Relaxed structures: Fm-3m Cu(111) on P312 SrGeTeO6(11-22)

12 cells of Cu(111) on 1 of SrGeTeO6(11-22), with [01-1] along [11-2-3]; the film is strained by +0.4% and −2.2% in the plane and +0.6% along its normal. The learned potential PET-MAD placed the film on the substrate, for up to three pairs of terminations. DFT then relaxed up to 6 Å on each side of the interface, with the rest of the substrate held and the rest of the film rigid, and the same atoms of each slab alone.

The interface (Cu72Ge10O60Sr10Te10), relaxed in r2SCAN+rVV10:
162
Lattice="7.4032 0 0 0 8.7767 0 0 0 44.8" pbc="T T F"
O 4.408 4.316 7.163
O 6.325 6.313 7.805
O 6.321 2.377 7.913
Sr 0.632 4.13 8.294
Ge 4.764 2.91 8.422
Te 4.669 5.773 8.384
O 2.878 2.709 8.559
O 2.758 6.025 8.56
O 2.386 8.747 8.853
O 5.087 4.357 9.594
Sr 6.616 0.054 9.684
O 4.623 7.197 9.698
O 4.685 1.592 9.799
Te 2.787 1.43 10.045
Ge 2.748 7.322 10.01
O 0.898 1.757 10.371
O 0.896 7.083 10.376
O 0.683 4.363 10.69
O 3.017 8.727 11.262
O 2.893 6.046 11.416
O 2.869 2.72 11.497
Ge 1.032 2.925 11.887
Te 1.021 5.855 11.87
Sr 4.68 4.371 12.007
O 6.597 2.761 12.292
O 6.557 6.04 12.322
O 6.367 8.755 12.521
O 1.404 4.375 13.06
O 1.166 1.677 13.314
O 1.15 7.113 13.33
Sr 3.002 0 13.73
Te 6.703 1.463 13.73
Ge 6.703 7.314 13.73
O 4.838 1.677 14.147
O 4.853 7.113 14.13
O 4.6 4.375 14.401
O 7.073 8.764 14.907
O 6.819 2.724 15.177
O 6.835 6.065 15.161
Ge 4.969 2.926 15.578
Sr 1.268 4.388 15.578
Te 4.969 5.851 15.578
O 3.119 2.724 15.978
O 3.104 6.065 15.994
O 2.865 8.764 16.248
O 5.339 4.375 16.754
O 5.1 1.677 17.008
O 5.085 7.113 17.024
Sr 6.937 0 17.425
Te 3.235 1.463 17.425
Ge 3.235 7.314 17.425
O 1.37 1.677 17.841
O 1.385 7.113 17.825
O 1.131 4.375 18.095
O 3.605 8.764 18.601
O 3.351 2.724 18.872
O 3.366 6.065 18.855
Ge 1.501 2.926 19.272
Sr 5.203 4.388 19.272
Te 1.501 5.851 19.272
O 7.054 2.724 19.672
O 7.039 6.065 19.688
O 6.8 8.764 19.942
O 1.843 4.373 20.476
O 1.64 1.659 20.676
O 1.612 7.136 20.705
Sr 3.476 0.002 21.125
Te 7.173 1.469 21.106
Ge 7.167 7.311 21.099
O 5.305 1.675 21.544
O 5.327 7.099 21.508
O 5.132 4.329 21.778
O 0.169 8.755 22.258
O 7.323 2.71 22.56
O 7.316 6.118 22.576
Ge 5.482 2.896 23.014
Te 5.443 5.81 22.956
Sr 1.604 4.41 23.187
O 3.523 6.018 23.242
O 3.587 2.846 23.454
O 3.168 0.057 23.806
O 5.859 4.365 24.151
O 5.572 1.58 24.308
O 5.405 7.096 24.39
Ge 3.49 7.238 24.643
Sr 0.112 8.7 24.613
Te 3.606 1.631 24.926
O 1.669 1.905 25.215
O 1.868 6.679 25.165
O 3.936 7.964 26.266
Cu 1.506 6.472 27.111
Cu 1.466 2.124 27.201
Cu 0.266 4.295 27.442
Cu 5.231 4.277 27.447
Cu 3.991 2.129 27.481
Cu 6.44 2.099 27.462
Cu 2.747 4.288 27.459
Cu 4.01 6.398 27.515
Cu 6.486 6.464 27.504
Cu 5.295 8.693 27.503
Cu 0.267 8.681 27.623
Cu 2.666 8.715 27.563
Cu 0.298 2.844 29.446
Cu 1.515 5.075 29.432
Cu 1.528 0.689 29.533
Cu 3.98 0.654 29.532
Cu 2.727 2.834 29.458
Cu 5.214 2.837 29.511
Cu 3.981 5.032 29.503
Cu 6.449 5.027 29.513
Cu 0.307 7.204 29.509
Cu 2.738 7.223 29.502
Cu 5.221 7.229 29.548
Cu 6.43 0.661 29.55
Cu 1.515 3.572 31.532
Cu 0.278 1.381 31.567
Cu 2.749 1.383 31.593
Cu 5.212 1.373 31.595
Cu 3.974 3.561 31.558
Cu 6.452 3.556 31.55
Cu 5.214 5.747 31.576
Cu 0.282 5.751 31.563
Cu 2.744 5.754 31.561
Cu 6.462 7.948 31.58
Cu 1.512 7.958 31.575
Cu 3.975 7.952 31.582
Cu 1.513 2.145 33.631
Cu 3.981 2.145 33.631
Cu 6.449 2.145 33.631
Cu 0.279 4.339 33.631
Cu 2.747 4.339 33.631
Cu 5.215 4.339 33.631
Cu 1.513 6.533 33.631
Cu 3.981 6.533 33.631
Cu 6.449 6.533 33.631
Cu 0.279 8.727 33.631
Cu 2.747 8.727 33.631
Cu 5.215 8.727 33.631
Cu 1.51 0.694 35.675
Cu 3.977 0.694 35.675
Cu 6.445 0.694 35.675
Cu 0.276 2.888 35.675
Cu 2.743 2.888 35.675
Cu 5.211 2.888 35.675
Cu 1.51 5.082 35.675
Cu 3.977 5.082 35.675
Cu 6.445 5.082 35.675
Cu 0.276 7.276 35.675
Cu 2.743 7.276 35.675
Cu 5.211 7.276 35.675
Cu 0.277 1.445 37.716
Cu 2.745 1.445 37.716
Cu 5.212 1.445 37.716
Cu 1.511 3.639 37.716
Cu 3.978 3.639 37.716
Cu 6.446 3.639 37.716
Cu 0.277 5.833 37.716
Cu 2.745 5.833 37.716
Cu 5.212 5.833 37.716
Cu 1.511 8.028 37.716
Cu 3.978 8.028 37.716
Cu 6.446 8.028 37.716

The strained slab of Fm-3m Cu(111) alone (Cu72), relaxed in r2SCAN+rVV10:
72
Lattice="7.4032 0 0 0 8.7767 0 0 0 24" pbc="T T F"
Cu 1.506 2.079 6.871
Cu 3.974 2.079 6.871
Cu 6.442 2.079 6.871
Cu 0.272 4.273 6.871
Cu 2.74 4.273 6.871
Cu 5.208 4.273 6.872
Cu 1.506 6.468 6.871
Cu 3.974 6.467 6.871
Cu 6.442 6.467 6.871
Cu 0.272 8.662 6.871
Cu 2.74 8.662 6.871
Cu 5.208 8.662 6.872
Cu 1.506 0.64 8.911
Cu 3.974 0.64 8.911
Cu 6.442 0.64 8.911
Cu 0.272 2.834 8.911
Cu 2.74 2.834 8.911
Cu 5.208 2.834 8.911
Cu 1.506 5.028 8.911
Cu 3.974 5.028 8.911
Cu 6.442 5.028 8.911
Cu 0.272 7.223 8.911
Cu 2.74 7.222 8.911
Cu 5.208 7.222 8.911
Cu 0.272 1.377 10.972
Cu 2.74 1.377 10.972
Cu 5.208 1.377 10.972
Cu 1.506 3.571 10.972
Cu 3.974 3.571 10.972
Cu 6.442 3.571 10.972
Cu 0.272 5.765 10.972
Cu 2.74 5.765 10.972
Cu 5.208 5.765 10.972
Cu 1.506 7.96 10.972
Cu 3.974 7.959 10.972
Cu 6.442 7.96 10.972
Cu 1.506 2.159 13.023
Cu 3.974 2.159 13.023
Cu 6.442 2.159 13.023
Cu 0.273 4.353 13.023
Cu 2.74 4.353 13.023
Cu 5.208 4.353 13.023
Cu 1.506 6.547 13.023
Cu 3.974 6.547 13.023
Cu 6.442 6.547 13.023
Cu 0.273 8.741 13.023
Cu 2.74 8.741 13.023
Cu 5.208 8.741 13.023
Cu 1.503 0.708 15.066
Cu 3.97 0.708 15.066
Cu 6.438 0.708 15.066
Cu 0.269 2.902 15.066
Cu 2.737 2.902 15.066
Cu 5.204 2.902 15.066
Cu 1.503 5.096 15.066
Cu 3.97 5.096 15.066
Cu 6.438 5.096 15.066
Cu 0.269 7.29 15.066
Cu 2.737 7.29 15.066
Cu 5.204 7.29 15.066
Cu 0.27 1.459 17.108
Cu 2.738 1.459 17.108
Cu 5.205 1.459 17.108
Cu 1.504 3.653 17.108
Cu 3.972 3.653 17.108
Cu 6.439 3.653 17.108
Cu 0.27 5.848 17.108
Cu 2.738 5.848 17.108
Cu 5.205 5.848 17.108
Cu 1.504 8.042 17.108
Cu 3.972 8.042 17.108
Cu 6.439 8.042 17.108
